Relaxed point defects in HfAs2O7 (P21/c)

Each is one defect in a periodic cell, named by the atoms that it adds and removes. Nearby atoms may have rearranged, and its site needn't be the most stable one. Unless it was free, the lattice is the bulk crystal's, which may come from another functional.

One O vacancy (As16Hf8O55), relaxed in r2SCAN:
79
Lattice="-5.3086 0 8.6957 -0.2313 0 -17.3764 -0.2313 -13.27 -17.3764" pbc="T T T"
O -2.056 -11.674 -29.774
As -2.004 -12.991 -28.761
O -0.463 -9.897 -27.5
O -1.465 -12.44 -27.198
As -1.541 -10.793 -26.606
O -1.045 -10.937 -25.032
O -0.659 -6.247 -24.206
O -2.613 -12.873 -23.644
O -3.118 -9.99 -23.153
Hf -1.493 -11.204 -23.055
O -5.23 -12.405 -22.912
O -0.351 -9.593 -22.454
As -4.216 -9.037 -22.327
O -1.945 -11.708 -21.084
O -3.78 -8.963 -20.718
O -1.983 -5.788 -20.512
As -1.869 -13.016 -20.061
As -1.318 -6.422 -19.038
O -0.324 -9.908 -18.834
Hf -4.114 -8.699 -18.743
O -1.282 -12.458 -18.52
O -2.401 -7.57 -18.535
O -2.993 -10.348 -18.194
As -1.411 -10.804 -17.959
O -1.206 -5.164 -17.928
O -4.525 -8.27 -16.723
O -2.965 -2.919 -16.65
O -0.982 -10.918 -16.364
O -3.313 -5.846 -16.158
Hf -1.855 -4.454 -16.125
As -4.483 -6.957 -15.709
O -2.507 -12.895 -14.933
O -3.017 -10.027 -14.453
Hf -1.359 -11.222 -14.383
O -5.114 -12.382 -14.169
O -3.96 -7.483 -14.136
O -1.98 -4.446 -14.118
O -0.239 -9.599 -13.831
As -4.076 -9.129 -13.535
As -1.624 -4.216 -12.505
O -5.545 -3.705 -12.23
O -3.594 -9.01 -11.963
O -1.723 -5.842 -11.9
O -0.664 -0.86 -11.866
O -2.767 -3.3 -11.729
Hf -4.403 -2.056 -11.716
O -3.27 -0.408 -11.161
O -5.132 -7.029 -10.708
As -1.201 -6.366 -10.312
Hf -4.013 -8.643 -9.95
O -2.298 -7.521 -9.866
O -4.745 -2.395 -9.723
O -2.885 -10.291 -9.386
O -1.201 -5.02 -9.332
O -4.566 -8.079 -8.098
As -4.311 -2.489 -8.128
O -2.742 -2.959 -7.876
O -4.455 -0.848 -7.554
O -3.319 -5.789 -7.49
Hf -1.699 -4.68 -7.325
O -5.431 -3.391 -7.274
As -4.69 -6.726 -7.032
As -3.881 -0.262 -6.009
O -3.913 -7.429 -5.52
O -2.044 -4.311 -5.336
O -3.821 -1.572 -4.977
As -1.591 -4.162 -3.754
O -5.381 -3.676 -3.585
O -0.551 -0.908 -3.165
Hf -4.293 -2.008 -3.004
O -2.65 -3.233 -2.87
O -3.145 -0.393 -2.411
O -4.983 -6.988 -1.813
O -4.767 -2.322 -1.027
As -4.347 -2.428 0.565
O -4.379 -0.788 1.135
O -5.338 -3.379 1.474
As -3.792 -0.248 2.699
O -3.748 -1.603 3.672
